Relaxed surfaces of GeCoFe2 (Cmcm)

Miller indices refer to the conventional cell with roughly a = 5.2 Å, b = 9.1 Å, c = 4.1 Å. A slab's termination, or an adsorbate's site, needn't be the most stable one. Unless it was free, the lattice is the bulk crystal's, which may come from another functional.

A (110) slab (6 Co, 12 Fe and 6 Ge atoms, net moment 42.5 μB), relaxed in r2SCAN:
24
Lattice="4.192 0 0 0 5.1995 0 0 0 26.0344" pbc="T T F"
Ge 3.144 5.08 7.049
Fe 3.144 2.486 7.319
Fe 1.048 1.166 7.828
Co 1.048 3.736 7.818
Co 3.144 1.167 9.33
Fe 3.144 3.786 9.334
Fe 1.048 2.499 9.915
Ge 1.048 5.101 10.045
Ge 3.144 2.47 11.538
Fe 3.144 5.082 11.687
Co 1.048 1.203 12.257
Fe 1.048 3.803 12.258
Fe 3.144 1.156 13.777
Co 3.144 3.755 13.778
Fe 1.048 5.076 14.347
Ge 1.048 2.488 14.497
Ge 3.144 5.056 15.99
Fe 3.144 2.459 16.119
Fe 1.048 1.172 16.7
Co 1.048 3.791 16.704
Co 3.144 1.222 18.216
Fe 3.144 3.792 18.206
Fe 1.048 2.472 18.716
Ge 1.048 5.077 18.986

A (001) slab (6 Co, 12 Fe and 6 Ge atoms, net moment 43.6 μB), relaxed in r2SCAN:
24
Lattice="5.1388 0 0 2.5694 4.5203 0 0 0 24.62" pbc="T T F"
Ge 5.139 3.021 6.834
Fe 1.251 0.749 7.121
Fe 3.888 0.749 7.121
Co 2.569 3.025 7.161
Co 5.139 1.528 9.116
Fe 3.81 3.812 9.125
Fe 6.468 3.812 9.125
Ge 2.569 1.535 9.208
Ge 5.139 2.991 11.236
Fe 1.227 0.703 11.277
Fe 3.912 0.703 11.277
Co 2.569 3.006 11.279
Co 5.139 1.514 13.341
Fe 3.796 3.817 13.343
Fe 6.481 3.817 13.343
Ge 2.569 1.529 13.384
Ge 5.139 2.986 15.412
Fe 1.24 0.708 15.495
Fe 3.898 0.708 15.495
Co 2.569 2.992 15.504
Co 5.139 1.495 17.459
Fe 3.82 3.772 17.499
Fe 6.457 3.772 17.499
Ge 2.569 1.499 17.786

A (010) slab (6 Co, 12 Fe and 6 Ge atoms, net moment 42.7 μB), relaxed in r2SCAN:
24
Lattice="4.192 0 0 0 5.1388 0 0 0 26.2482" pbc="T T F"
Ge 1.048 0 7.037
Co 1.048 2.569 7.277
Fe 3.144 1.334 7.861
Fe 3.144 3.805 7.861
Fe 1.048 1.336 9.326
Fe 1.048 3.803 9.326
Ge 3.144 0 10.104
Co 3.144 2.569 10.146
Co 1.048 0 11.613
Ge 1.048 2.569 11.599
Fe 3.144 1.226 12.416
Fe 3.144 3.913 12.416
Fe 1.048 1.226 13.833
Fe 1.048 3.913 13.833
Co 3.144 0 14.635
Ge 3.144 2.569 14.649
Ge 1.048 0 16.144
Co 1.048 2.569 16.102
Fe 3.144 1.336 16.922
Fe 3.144 3.803 16.922
Fe 1.048 1.334 18.388
Fe 1.048 3.805 18.388
Co 3.144 2.569 18.971
Ge 3.144 0 19.211

A (221) slab (12 Co, 24 Fe and 12 Ge atoms, net moment 87.5 μB), relaxed in r2SCAN with the first 16 atoms held:
48
Lattice="5.1995 0 0 2.5394 9.5001 0 0 0 24.4572" pbc="T T F"
Fe 5.204 7.659 11.013
Co 1.327 2.88 11.067
Fe 3.878 2.862 11.101
Ge 2.603 7.628 11.07
Fe 1.442 0.335 11.385
Co 3.994 0.317 11.419
Ge 5.257 5.069 11.416
Fe 2.656 5.038 11.473
Ge 5.263 1.828 13.042
Fe 2.665 1.858 12.984
Co 6.526 6.58 13.038
Fe 3.878 6.562 13.072
Fe 1.442 4.035 13.357
Co 3.994 4.017 13.39
Fe 2.656 8.738 13.444
Ge 5.257 8.769 13.387
Ge 2.688 0.42 7.001
Fe 0.121 0.142 7.188
Ge 2.485 7.125 7.232
Co 3.713 4.99 7.274
Fe 6.135 4.97 7.255
Fe 4.032 2.57 7.438
Fe 5.091 7.343 7.435
Co 1.349 2.427 7.587
Ge 2.547 3.937 9.101
Fe 5.152 3.916 9.142
Fe 6.438 8.639 9.069
Co 3.896 8.688 9.071
Fe 4.012 6.187 9.335
Co 6.549 6.14 9.415
Fe 2.662 1.343 9.531
Ge 5.248 1.355 9.454
Fe 2.658 5.554 14.926
Co 3.971 0.756 15.042
Ge 5.272 5.542 15.004
Fe 1.309 0.71 15.122
Fe 5.368 2.981 15.315
Ge 2.773 2.959 15.356
Co 3.964 7.709 15.386
Fe 6.621 7.758 15.388
Co 3.971 4.47 16.87
Fe 1.288 4.327 17.019
Fe 2.769 9.054 17.022
Co 1.608 1.907 17.183
Fe 4.384 1.927 17.202
Ge 5.375 9.272 17.225
Fe 5.199 6.755 17.27
Ge 2.632 6.476 17.456

A (331) slab (16 Co, 32 Fe and 16 Ge atoms, net moment 115.5 μB), relaxed in r2SCAN:
64
Lattice="5.1995 0 0 2.5394 13.346 0 0 0 24.6897" pbc="T T F"
Ge 5.215 1.942 7.061
Fe 6.297 12.969 7.175
Fe 2.635 1.901 7.325
Co 3.833 13.113 7.262
Ge 2.719 8.532 7.655
Fe 4.033 10.73 7.784
Fe 5.354 8.324 7.863
Co 6.582 10.59 7.987
Ge 5.266 5.857 8.303
Co 1.428 3.715 8.474
Fe 3.922 3.709 8.498
Fe 2.645 5.992 8.482
Fe 1.383 1.242 9.235
Co 3.99 1.218 9.229
Ge 2.582 12.352 9.219
Fe 5.193 12.369 9.205
Fe 3.936 7.605 9.877
Co 6.591 7.641 9.863
Ge 5.256 9.85 9.953
Fe 2.669 9.829 10.054
Fe 2.673 2.988 10.483
Fe 1.468 5.212 10.505
Co 4.004 5.192 10.545
Ge 5.264 2.979 10.568
Ge 2.719 0.483 11.313
Fe 3.892 11.602 11.331
Co 6.528 11.585 11.303
Fe 0.103 0.462 11.406
Fe 2.688 6.926 11.923
Ge 5.282 6.873 11.988
Co 3.999 9.08 12.028
Fe 6.613 9.091 12.025
Fe 1.367 2.223 12.665
Co 3.981 2.234 12.662
Ge 2.698 4.441 12.702
Fe 5.293 4.388 12.767
Fe 2.678 10.853 13.284
Ge 5.261 10.832 13.377
Co 3.992 13.075 13.387
Fe 6.627 13.058 13.359
Co 3.977 6.122 14.144
Ge 2.716 8.335 14.121
Fe 1.313 6.102 14.185
Fe 5.307 8.326 14.207
Fe 5.311 1.485 14.636
Ge 2.724 1.465 14.737
Co 1.389 3.674 14.827
Fe 4.044 3.709 14.813
Co 3.99 10.096 15.461
Fe 6.598 10.072 15.455
Ge 2.738 12.308 15.47
Fe 5.327 12.291 15.485
Fe 5.335 5.322 16.208
Fe 4.059 7.605 16.192
Co 6.552 7.599 16.216
Ge 2.715 5.457 16.386
Co 1.398 0.724 16.703
Fe 2.626 2.99 16.827
Fe 3.947 0.584 16.905
Ge 5.262 2.782 17.034
Fe 5.346 9.413 17.365
Co 6.686 11.547 17.428
Fe 4.223 11.692 17.515
Ge 2.765 9.372 17.629

A (113) slab (16 Co, 32 Fe and 16 Ge atoms, net moment 116.2 μB), relaxed in r2SCAN:
64
Lattice="5.1995 0 0 2.4188 14.0429 0 0 0 25.9283" pbc="T T F"
Fe 6.353 10.537 7.242
Co 3.833 10.517 7.32
Ge 2.51 8.406 7.563
Fe 5.122 8.549 7.863
Fe 3.808 6.433 8.539
Co 1.246 6.459 8.577
Ge 2.465 12.11 8.703
Ge 5.155 4.307 8.889
Fe 5.069 11.925 8.91
Fe 2.559 4.401 9.187
Co 6.431 9.892 9.523
Fe 3.822 9.906 9.562
Fe 1.215 2.289 9.823
Co 3.891 2.318 9.835
Ge 2.591 0.189 10.186
Fe 5.183 0.143 10.277
Fe 2.534 7.7 10.255
Ge 5.141 7.806 10.295
Fe 1.29 5.672 10.896
Co 3.865 5.661 10.886
Fe 6.327 12.049 11.031
Co 3.75 12.06 11.004
Fe 5.182 3.506 11.589
Ge 2.594 3.578 11.648
Ge 2.472 9.915 11.735
Fe 5.087 10.014 11.728
Co 1.329 1.422 12.103
Fe 3.966 1.425 12.085
Fe 3.779 7.768 12.473
Co 6.423 7.773 12.456
Fe 5.073 13.302 12.784
Ge 2.489 13.382 12.805
Fe 2.546 5.747 13.144
Ge 5.13 5.667 13.123
Fe 3.839 11.281 13.456
Co 6.395 11.275 13.473
Fe 1.234 3.58 13.843
Co 3.871 3.583 13.825
Fe 2.531 9.034 14.201
Ge 5.146 9.134 14.194
Ge 2.606 1.428 14.281
Fe 5.217 1.499 14.339
Fe 1.291 6.999 14.897
Co 3.868 6.988 14.925
Co 3.753 13.388 15.042
Fe 6.328 13.377 15.033
Ge 2.478 11.242 15.633
Ge 2.609 4.816 15.742
Fe 5.216 4.863 15.652
Fe 5.085 11.348 15.673
Co 1.308 2.687 16.094
Fe 3.984 2.717 16.105
Fe 3.797 9.143 16.366
Co 6.386 9.156 16.405
Fe 2.64 0.604 16.741
Ge 5.244 0.699 17.039
Fe 2.549 7.124 17.018
Ge 5.153 6.939 17.225
Fe 3.81 12.616 17.389
Co 6.373 12.589 17.352
Fe 2.497 10.5 18.065
Ge 5.108 10.643 18.365
Co 3.785 8.532 18.608
Fe 6.465 8.511 18.686

A (332) slab (18 Co, 36 Fe and 18 Ge atoms, net moment 131.1 μB), relaxed in r2SCAN with the first 28 atoms held:
72
Lattice="5.1995 0 0 -0.1207 15.427 0 0 0 25.0876" pbc="T T F"
Co 1.333 8.959 10.734
Fe 3.982 8.981 10.703
Fe 1.218 11.523 10.743
Co 3.866 11.545 10.712
Ge 0.064 0.827 11.322
Fe 2.665 0.865 11.269
Ge 2.596 13.672 11.338
Fe -0.005 13.634 11.391
Fe 1.442 2.976 11.917
Co 3.994 2.954 11.948
Co 1.327 5.54 11.926
Fe 3.878 5.518 11.957
Ge 2.603 10.249 12.536
Fe 0.005 10.287 12.483
Fe 2.656 7.629 12.605
Ge 0.057 7.667 12.552
Fe 3.982 12.398 13.131
Co 3.866 14.963 13.14
Co 1.333 12.376 13.162
Fe 1.218 14.94 13.171
Ge 0.064 4.244 13.75
Fe 2.665 4.282 13.697
Fe 0.116 1.625 13.819
Ge 2.717 1.662 13.766
Fe 1.442 6.393 14.345
Co 3.994 6.371 14.376
Fe 3.878 8.936 14.385
Co 1.327 8.958 14.354
Co 1.167 14.265 7.323
Fe 3.55 14.29 7.336
Ge 5.175 0.885 7.478
Ge 2.722 3.644 7.57
Fe 2.563 1.073 7.697
Fe 0.158 3.356 7.744
Fe 4.057 5.699 8.282
Co 1.374 5.521 8.423
Fe 0.993 8.034 8.391
Co 3.772 8.103 8.441
Ge 2.508 10.201 8.751
Ge 5.06 12.825 8.783
Fe 2.444 12.732 8.869
Fe -0.069 10.275 9.016
Co 1.374 2.145 9.497
Fe 3.916 2.107 9.489
Fe 1.361 15.026 9.476
Co 3.924 14.997 9.545
Ge 0.052 4.248 10.144
Ge 2.565 6.829 10.112
Fe 2.664 4.211 10.21
Fe -0.028 6.819 10.15
Fe 2.688 11.097 14.937
Fe -0.004 13.705 14.878
Ge 2.608 13.669 14.944
Ge 0.095 11.087 14.976
Co 3.935 2.92 15.542
Co 1.407 0.344 15.59
Fe 4.064 0.383 15.598
Fe 1.3 2.89 15.612
Fe 2.729 7.641 16.072
Fe 0.216 5.184 16.218
Ge 2.8 5.091 16.305
Ge 0.152 7.715 16.336
Co 4.087 9.814 16.646
Fe 1.667 9.882 16.696
Co 1.287 12.395 16.665
Fe 3.802 12.217 16.806
Fe 2.502 14.56 17.344
Fe 0.218 1.417 17.391
Ge -0.062 14.272 17.517
Ge 2.805 1.604 17.61
Fe 4.309 3.627 17.752
Co 1.493 3.652 17.764

A (041) slab (12 Co, 24 Fe and 12 Ge atoms, net moment 87.1 μB), relaxed in r2SCAN:
48
Lattice="5.1388 0 0 2.5694 9.525 0 0 0 24.3847" pbc="T T F"
Ge 5.139 7.397 6.995
Ge 5.139 0.511 7.177
Fe 1.345 2.713 7.179
Fe 3.794 2.713 7.179
Co 2.569 7.483 7.176
Co 2.569 0.489 7.431
Fe 3.853 5.283 7.475
Fe 6.425 5.283 7.475
Co 2.569 3.825 9.037
Fe 3.908 8.564 9.042
Fe 6.37 8.564 9.042
Ge 5.139 3.78 9.081
Fe 1.328 1.532 9.311
Fe 3.811 1.532 9.311
Ge 2.569 6.371 9.405
Co 5.139 6.36 9.43
Ge 5.139 0.088 11.01
Co 2.569 0.082 11.06
Fe 3.908 4.878 11.088
Fe 6.37 4.878 11.088
Ge 2.569 2.632 11.312
Co 5.139 2.625 11.361
Fe 3.912 7.406 11.351
Fe 6.366 7.406 11.351
Fe 1.227 1.175 13.034
Fe 3.912 1.175 13.034
Co 5.139 5.956 13.023
Ge 2.569 5.949 13.073
Fe 1.231 3.703 13.297
Fe 3.908 3.703 13.297
Co 2.569 8.499 13.324
Ge 5.139 8.493 13.375
Ge 2.569 2.21 14.98
Co 5.139 2.221 14.955
Fe 3.811 7.049 15.073
Fe 6.466 7.049 15.073
Fe 1.231 0.017 15.343
Fe 3.908 0.017 15.343
Co 2.569 4.755 15.348
Ge 5.139 4.801 15.304
Fe 1.286 3.298 16.91
Fe 3.853 3.298 16.91
Co 2.569 8.092 16.954
Co 2.569 1.098 17.209
Fe 3.794 5.868 17.206
Fe 6.484 5.868 17.206
Ge 5.139 8.07 17.208
Ge 5.139 1.184 17.389

A (031) slab (18 Co, 36 Fe and 18 Ge atoms, net moment 129.8 μB), relaxed in r2SCAN:
72
Lattice="5.1388 0 0 0 15.4884 0 0 0 25.0691" pbc="T T F"
Fe 1.207 2.177 7.228
Fe 3.931 2.177 7.228
Ge 2.569 0.053 7.474
Ge 0 12.956 7.642
Co 0 0.126 7.737
Co 2.569 13.055 7.797
Fe 1.343 8.398 8.384
Fe 3.796 8.398 8.384
Fe 1.288 10.922 8.376
Fe 3.851 10.922 8.376
Ge 0 6.185 8.635
Ge 2.569 3.676 8.73
Co 0 3.613 8.84
Co 2.569 6.264 8.937
Fe 1.257 1.42 9.465
Fe 3.882 1.42 9.465
Fe 1.229 14.361 9.521
Fe 3.91 14.361 9.521
Co 2.569 9.685 10.134
Ge 0 9.665 10.162
Co 0 12.237 10.189
Ge 2.569 12.238 10.157
Fe 1.335 4.955 10.65
Fe 3.804 4.955 10.65
Fe 1.328 7.487 10.667
Fe 3.811 7.487 10.667
Ge 0 2.773 11.242
Ge 2.569 0.187 11.296
Co 2.569 2.794 11.256
Co 0 0.181 11.353
Fe 1.225 13.528 11.939
Fe 3.913 13.528 11.939
Fe 1.229 10.987 12.031
Fe 3.91 10.987 12.031
Co 2.569 6.238 12.5
Ge 0 6.252 12.512
Co 0 8.828 12.569
Ge 2.569 8.813 12.557
Fe 1.34 4.079 13.038
Fe 3.798 4.079 13.038
Fe 1.344 1.538 13.13
Fe 3.795 1.538 13.13
Co 2.569 14.884 13.716
Co 0 12.272 13.813
Ge 2.569 12.293 13.827
Ge 0 14.879 13.773
Fe 1.241 7.579 14.402
Fe 3.898 7.579 14.402
Fe 1.235 10.111 14.419
Fe 3.904 10.111 14.419
Ge 0 2.828 14.912
Co 2.569 2.829 14.88
Co 0 5.381 14.935
Ge 2.569 5.4 14.907
Fe 1.34 0.705 15.548
Fe 3.799 0.705 15.548
Fe 1.312 13.646 15.604
Fe 3.827 13.646 15.604
Co 0 8.802 16.132
Co 2.569 11.453 16.229
Ge 0 11.39 16.339
Ge 2.569 8.881 16.434
Fe 1.281 4.144 16.693
Fe 3.857 4.144 16.693
Fe 1.227 6.668 16.685
Fe 3.912 6.668 16.685
Co 0 2.011 17.272
Co 2.569 14.94 17.332
Ge 2.569 2.11 17.427
Ge 0 15.012 17.595
Fe 1.362 12.889 17.841
Fe 3.777 12.889 17.841

A (121) slab (16 Co, 32 Fe and 16 Ge atoms, net moment 116.1 μB), relaxed in r2SCAN:
64
Lattice="6.6318 0 0 -1.3322 11.1328 0 0 0 24.2517" pbc="T T F"
Fe 5.296 4.994 7.219
Ge -0.68 9.232 7.279
Fe 1.583 10.418 7.373
Co 3.246 3.749 7.488
Ge 2 1.626 7.677
Co 4.603 7.264 7.913
Fe 6.41 0.457 7.984
Fe 2.536 5.903 7.954
Ge 5.326 2.734 8.441
Fe 3.692 9.528 8.398
Fe 1.022 3.898 8.454
Co 1.401 8.419 8.651
Ge 0.099 6.263 8.845
Co 4.011 0.672 8.991
Fe 4.334 5.094 9.34
Fe 0.29 10.66 9.314
Fe 2.93 2.984 9.728
Fe -0.898 8.496 9.816
Co 0.654 1.869 9.9
Ge 3.307 7.423 9.939
Co 1.986 5.264 10.385
Ge 4.628 10.822 10.406
Fe 2.265 9.736 10.516
Fe -0.274 4.134 10.555
Fe 5.025 2.038 11.065
Fe 0.985 7.578 11.052
Ge 2.656 0.902 11.212
Co 5.343 6.481 11.255
Ge 3.985 4.319 11.713
Co 0.027 9.871 11.716
Fe 1.584 3.2 11.856
Fe 4.352 8.727 11.934
Fe 0.303 1.097 12.318
Fe 3.072 6.624 12.396
Ge 0.671 5.505 12.539
Co 3.296 11.086 12.536
Co 5.944 3.343 12.997
Ge 1.999 8.922 13.039
Fe 3.67 2.246 13.2
Fe -0.369 7.786 13.186
Fe 2.391 0.088 13.736
Fe 4.929 5.69 13.696
Ge 5.327 10.135 13.846
Co 2.669 4.56 13.867
Ge 1.348 2.401 14.312
Fe 5.554 1.328 14.436
Co 4.001 7.955 14.351
Fe 1.725 6.84 14.523
Fe 0.321 4.73 14.912
Fe 3.033 10.296 14.938
Co 0.644 9.152 15.261
Ge 4.556 3.561 15.407
Co 3.255 1.405 15.601
Fe 3.634 5.926 15.798
Ge -0.671 7.09 15.811
Fe 0.963 0.296 15.854
Co 0.053 2.56 16.339
Fe 2.119 3.921 16.297
Fe 4.877 9.367 16.268
Ge 2.655 8.198 16.575
Co 1.409 6.075 16.764
Fe 1.74 10.539 16.879
Ge 5.336 0.592 16.973
Fe 5.991 4.83 17.033

A (021) slab (8 Co, 16 Fe and 8 Ge atoms, net moment 57.3 μB), relaxed in r2SCAN:
32
Lattice="5.1388 0 0 2.5694 6.1649 0 0 0 25.854" pbc="T T F"
Fe 3.92 3.954 7.268
Fe 6.357 3.954 7.268
Ge 2.569 1.879 7.883
Co 5.139 2.078 8.166
Ge 2.569 5.694 8.47
Co 5.139 5.622 8.611
Fe 3.88 3.628 9.619
Fe 6.398 3.628 9.619
Fe 1.23 1.126 10.128
Fe 3.909 1.126 10.128
Co 2.569 5.301 11.128
Ge 5.139 5.275 11.131
Ge 2.569 2.754 11.649
Co 5.139 2.751 11.689
Fe 1.226 0.741 12.638
Fe 3.913 0.741 12.638
Fe 3.795 4.429 13.216
Fe 6.483 4.429 13.216
Co 2.569 2.419 14.165
Ge 5.139 2.416 14.205
Co 2.569 6.034 14.726
Ge 5.139 6.06 14.723
Fe 3.8 4.044 15.726
Fe 6.478 4.044 15.726
Fe 1.31 1.542 16.235
Fe 3.829 1.542 16.235
Co 5.139 5.713 17.243
Ge 2.569 5.641 17.384
Co 2.569 3.092 17.688
Ge 5.139 3.292 17.971
Fe 1.351 1.216 18.586
Fe 3.788 1.216 18.586
